Relaxed point defects in Zr5Si4 (P41212)

Each is one defect in a periodic cell, named by the atoms that it adds and removes. Nearby atoms may have rearranged, and its site needn't be the most stable one. Unless it was free, the lattice is the bulk crystal's, which may come from another functional.

Ta in place of one Zr atom (Si32TaZr39), relaxed in r2SCAN:
72
Lattice="7.1405 7.1405 0 -7.1405 7.1405 0 0 0 13.0627" pbc="T T T"
Ta 1.26 1.26 0
Zr 1.256 8.397 0
Zr -3.584 6.096 0.477
Zr 3.587 6.067 0.457
Si 1.419 3.906 0.803
Si 1.434 11.088 0.81
Si 5.709 8.208 0.92
Si -1.475 8.187 0.952
Zr 0.01 6.094 1.604
Zr -3.594 9.668 1.642
Zr 0.015 13.261 1.6
Zr 3.571 9.671 1.655
Si -2.106 4.624 2.323
Si -2.105 11.763 2.32
Si -5.024 7.533 2.424
Si 2.148 7.507 2.453
Zr 0.008 2.498 2.781
Zr -0.006 9.652 2.792
Zr -4.826 4.834 3.259
Zr 2.313 4.821 3.258
Zr 4.64 7.146 3.734
Zr -2.52 7.151 3.72
Si -0.373 4.997 4.071
Si -0.373 12.141 4.07
Si -4.623 9.247 4.196
Si 2.519 9.243 4.207
Zr -2.535 3.578 4.877
Zr -6.105 7.135 4.907
Zr 1.035 7.131 4.918
Zr -2.534 10.719 4.875
Si -1.049 1.467 5.597
Si -1.056 8.604 5.586
Si -3.945 5.713 5.72
Si 3.197 5.71 5.721
Zr 1.063 3.563 6.062
Zr 1.062 10.706 6.06
Zr -1.257 5.884 6.531
Zr 5.886 5.886 6.531
Zr -3.578 8.204 7.001
Zr 3.566 8.202 7.003
Si -1.427 3.195 7.343
Si -1.43 10.338 7.342
Si -5.674 6.091 7.466
Si 1.464 6.085 7.477
Zr -0.01 8.176 8.145
Zr -0.005 1.035 8.156
Zr -3.563 4.606 8.186
Zr 3.579 4.607 8.188
Si 2.106 2.518 8.866
Si 2.103 9.659 8.856
Si -2.144 6.768 8.991
Si 5.001 6.767 8.992
Zr 0.011 4.621 9.343
Zr 0.006 11.781 9.329
Zr -2.307 2.315 9.804
Zr -2.319 9.454 9.805
Zr -4.642 7.148 10.282
Zr 2.511 7.134 10.271
Si 0.393 2.116 10.639
Si 0.367 9.288 10.609
Si -2.516 5.034 10.74
Si 4.623 5.035 10.743
Zr 2.528 3.547 11.421
Zr 2.53 10.712 11.408
Zr -1.046 7.151 11.459
Zr 6.121 7.156 11.462
Si 1.046 5.665 12.111
Si 1.068 12.85 12.143
Si -3.235 8.559 12.26
Si 3.947 8.574 12.253
Zr -1.044 3.557 12.586
Zr -1.073 10.727 12.606

Ta in place of one Si atom (Si31TaZr40), relaxed in r2SCAN:
72
Lattice="7.1405 7.1405 0 -7.1405 7.1405 0 0 0 13.0627" pbc="T T T"
Zr -5.885 8.374 0.012
Zr -3.574 6.07 0.486
Zr 3.605 6.079 0.459
Si 1.437 11.086 0.81
Si 1.406 3.89 0.856
Si -1.454 8.206 0.961
Si 5.673 8.168 0.968
Zr 0.008 6.075 1.594
Zr 0.007 13.229 1.62
Zr -3.576 9.648 1.684
Zr 3.569 9.666 1.665
Si -2.108 4.61 2.334
Si -2.104 11.744 2.33
Si -5.003 7.499 2.472
Si 2.139 7.518 2.468
Zr 0 2.478 2.825
Zr -0.003 9.644 2.819
Zr 2.32 4.819 3.274
Zr 2.316 11.958 3.272
Zr -2.506 7.139 3.736
Zr 4.634 7.139 3.735
Si -0.366 4.994 4.08
Si -0.372 12.132 4.08
Si -4.618 9.231 4.226
Si 2.522 9.237 4.216
Zr -2.531 3.576 4.871
Zr -6.106 7.124 4.929
Zr 1.031 7.131 4.917
Zr -2.536 10.717 4.882
Si -1.052 1.462 5.58
Si -1.054 8.608 5.586
Si -3.94 5.708 5.723
Si 3.205 5.717 5.721
Zr 1.068 3.562 6.064
Zr 1.063 10.707 6.068
Zr -1.259 5.893 6.528
Zr 5.887 5.886 6.531
Zr -3.581 8.206 6.989
Zr 3.562 8.208 7.004
Si -1.44 3.196 7.325
Si -1.431 10.342 7.346
Si 1.478 6.107 7.446
Si -5.674 6.089 7.47
Zr -0.003 1.04 8.138
Zr -0.01 8.182 8.141
Zr -3.56 4.624 8.189
Zr 3.578 4.617 8.188
Si 2.101 2.522 8.837
Si 2.083 9.698 8.827
Si -2.159 6.788 8.976
Si 5.024 6.76 8.985
Zr -0.013 4.636 9.254
Zr 0.009 11.801 9.334
Zr -2.315 2.32 9.786
Zr -2.318 9.47 9.815
Zr 2.544 7.207 10.206
Zr -4.639 7.135 10.275
Si 0.359 2.155 10.597
Si 0.378 9.328 10.594
Si -2.495 5.032 10.725
Si 4.62 5.059 10.76
Zr 2.542 3.544 11.415
Zr -1.042 7.172 11.443
Zr 6.112 7.164 11.448
Zr 2.546 10.72 11.398
Ta 1.019 5.629 12.007
Si 1.048 12.816 12.121
Si -3.197 8.565 12.277
Si 3.964 8.599 12.261
Zr -1.068 10.722 12.608
Zr -1.126 3.532 12.653
Zr 1.262 8.405 13.04
